Relaxed point defects in Ag2CdSiTe3S (Cm)

Each is one defect in a periodic cell, named by the atoms that it adds and removes. Nearby atoms may have rearranged, and its site needn't be the most stable one. Unless it was free, the lattice is the bulk crystal's, which may come from another functional.

Si in place of one Ag atom (Ag11Cd6S6Si7Te18, charge +3), loosely relaxed in r2SCAN+rVV10:
48
Lattice="4.1415 8.7054 -6.119 4.3708 8.7054 6.1323 8.5123 -8.7054 0.0133" pbc="T T T"
S 12.572 0.313 -4.817
S 8.257 4.353 -4.544
Si 10.743 0.163 -3.346
Si 6.536 4.351 -3.257
Cd 6.738 8.612 -3.257
Cd 10.487 4.436 -3.216
Te 10.746 -1.82 -1.774
Te 6.426 10.941 -1.76
Te 6.408 -2.406 -1.671
Te 10.601 2.066 -1.733
Te 6.354 2.352 -1.726
Te 14.843 6.173 -1.73
Te 6.4 6.33 -1.697
Te 10.655 6.746 -1.654
Te 10.703 10.695 -1.732
Te 2.174 1.973 -1.539
Si 8.58 -6.645 -0.056
Ag 12.736 2.446 -0.069
Ag 4.186 -2.432 0.01
Ag 8.535 -1.904 -0.041
Ag 8.428 1.892 0.042
Ag 4.226 6.36 0.039
Ag 8.523 10.665 0.024
Ag 8.461 15.533 -0.022
Ag 4.312 2.433 0.132
Ag 12.718 6.141 0.058
Ag 8.449 6.79 0.111
Ag 12.693 11.075 0.094
Te 4.871 -0.035 1.235
Te 8.875 -4.443 1.278
Te 13.13 8.63 1.264
Te 4.66 8.786 1.331
Te 8.867 13.107 1.338
Te 9.05 4.295 1.35
S 8.574 -0.039 1.641
S 4.236 4.404 1.592
S 12.796 4.254 1.685
S 8.405 8.771 1.687
Si 2.535 4.21 2.849
Cd 6.612 4.323 2.839
Cd 10.856 -0.173 2.908
Si 6.807 -0.023 2.88
Si 11.057 4.362 2.905
Si 6.64 8.64 2.88
Cd 10.775 8.668 2.906
Cd 6.552 13.165 2.936
Te 6.489 6.676 4.409
Te 10.847 2.275 4.583

Si in place of one Ag atom (Ag11Cd6S6Si7Te18, charge +2, atomic moments summing to 0.6 μB), relaxed in r2SCAN+rVV10:
48
Lattice="4.1415 8.7054 -6.119 4.3708 8.7054 6.1323 8.5123 -8.7054 0.0133" pbc="T T T"
S 12.559 0.139 -4.527
S 8.301 4.34 -4.546
Si 6.569 4.346 -3.272
Cd 10.581 4.347 -3.26
Si 10.778 0.056 -3.223
Cd 6.593 8.638 -3.241
Te 6.369 -2.378 -1.687
Te 10.672 -1.929 -1.673
Te 10.599 2.029 -1.688
Te 2.235 2.077 -1.74
Te 6.386 2.365 -1.726
Te 14.883 6.227 -1.739
Te 6.388 6.317 -1.706
Te 10.66 6.696 -1.715
Te 10.717 10.676 -1.691
Te 6.407 10.998 -1.741
Si 8.658 -6.781 -0.068
Ag 4.169 -2.435 0.017
Ag 8.449 -1.9 0.014
Ag 12.724 2.435 -0.026
Ag 12.731 6.224 0.016
Ag 8.477 6.761 0.041
Ag 8.51 10.656 0.012
Ag 8.456 15.596 0.022
Ag 8.436 1.912 0.072
Ag 4.269 2.402 0.075
Ag 4.231 6.311 0.052
Ag 12.772 11.052 0.081
Te 8.914 -4.459 1.235
Te 4.782 -0.026 1.276
Te 13.174 8.635 1.332
Te 4.673 8.751 1.306
Te 8.938 13.111 1.274
Te 8.982 4.328 1.367
S 12.751 4.317 1.636
S 4.244 4.354 1.602
S 8.434 8.731 1.626
S 8.535 -0.022 1.658
Si 2.512 4.247 2.835
Si 6.678 8.69 2.843
Cd 6.572 13.215 2.804
Cd 10.856 -0.087 2.923
Si 6.761 -0.017 2.88
Cd 6.575 4.346 2.915
Si 11.021 4.391 2.879
Cd 10.775 8.695 2.891
Te 6.475 6.755 4.421
Te 10.89 2.354 4.531

Si in place of one Cd atom (Ag12Cd5S6Si7Te18, charge +2), loosely relaxed in r2SCAN+rVV10:
48
Lattice="4.1415 8.7054 -6.119 4.3708 8.7054 6.1323 8.5123 -8.7054 0.0133" pbc="T T T"
S 8.352 4.392 -4.551
S 4.383 8.695 -4.41
Si 6.567 4.402 -3.384
Cd 10.706 4.345 -3.265
Si 6.306 8.695 -3.202
Si 10.975 -0.005 -3.126
Te 2.168 1.992 -1.764
Te 6.393 6.513 -1.812
Te 6.363 10.889 -1.815
Te 6.41 -2.316 -1.749
Te 10.671 -2.006 -1.656
Te 10.663 2.011 -1.671
Te 6.444 2.481 -1.745
Te 14.928 6.196 -1.695
Te 10.648 6.687 -1.673
Te 10.654 10.71 -1.65
Ag 8.556 -6.847 0.002
Ag 4.227 -2.363 -0.013
Ag 8.44 -1.938 0.046
Ag 4.247 2.341 -0.031
Ag 4.253 6.301 0.049
Ag 8.452 6.796 0.021
Ag 8.428 10.623 -0.017
Ag 12.781 11.123 0.044
Ag 8.539 15.553 -0.028
Ag 8.47 1.923 0.066
Ag 12.715 2.383 0.098
Ag 12.751 6.325 0.054
Te 8.892 13.095 1.248
Te 8.947 -4.387 1.267
Te 8.951 4.363 1.3
Te 4.68 8.694 1.349
Te 13.443 8.715 1.309
Te 4.375 0.004 1.48
S 8.299 -0.009 1.632
S 4.256 4.297 1.556
S 12.717 4.375 1.616
S 8.505 8.727 1.609
Si 2.484 4.299 2.747
Si 6.749 8.708 2.842
Cd 10.923 8.761 2.827
Cd 10.755 -0.059 2.914
Cd 6.582 4.338 2.868
Si 10.969 4.358 2.868
Cd 6.53 13.066 2.862
Si 6.637 -0.002 2.978
Te 10.796 2.357 4.416
Te 6.53 6.719 4.364

Si in place of one Cd atom (Ag12Cd5S6Si7Te18, charge +1, atomic moments summing to 0.6 μB), relaxed in r2SCAN+rVV10:
48
Lattice="4.1415 8.7054 -6.119 4.3708 8.7054 6.1323 8.5123 -8.7054 0.0133" pbc="T T T"
S 8.353 4.397 -4.538
S 12.641 -0.013 -4.385
Si 6.309 8.703 -3.456
Si 6.576 4.425 -3.353
Cd 10.696 4.35 -3.253
Si 10.802 -0.009 -3.168
Te 6.388 6.571 -1.869
Te 6.374 10.835 -1.861
Te 6.411 -2.323 -1.725
Te 10.644 -2.011 -1.667
Te 2.169 1.984 -1.724
Te 10.633 2.005 -1.677
Te 6.431 2.514 -1.703
Te 14.936 6.186 -1.677
Te 10.677 6.705 -1.692
Te 10.683 10.699 -1.682
Ag 8.441 10.603 -0.05
Ag 8.532 -6.865 0.027
Ag 4.24 -2.348 0.016
Ag 4.248 2.33 0.02
Ag 4.263 6.297 0.015
Ag 12.747 6.284 0.047
Ag 8.45 6.82 -0.025
Ag 12.77 11.144 0.039
Ag 8.507 15.55 0.029
Ag 8.453 -1.951 0.062
Ag 8.481 1.949 0.09
Ag 12.738 2.369 0.052
Te 8.944 -4.398 1.287
Te 8.947 4.402 1.311
Te 4.703 8.688 1.35
Te 13.234 8.71 1.32
Te 8.907 13.065 1.257
Te 4.674 0.001 1.448
S 8.512 -0.008 1.643
S 4.238 4.319 1.572
S 12.721 4.339 1.616
S 8.484 8.725 1.618
Si 2.472 4.272 2.781
Cd 10.837 -0.063 2.949
Si 6.788 -0.003 2.916
Cd 6.57 4.35 2.883
Si 10.975 4.368 2.874
Si 6.743 8.705 2.871
Cd 10.826 8.786 2.89
Cd 6.539 13.054 2.869
Te 10.8 2.372 4.426
Te 6.522 6.728 4.413
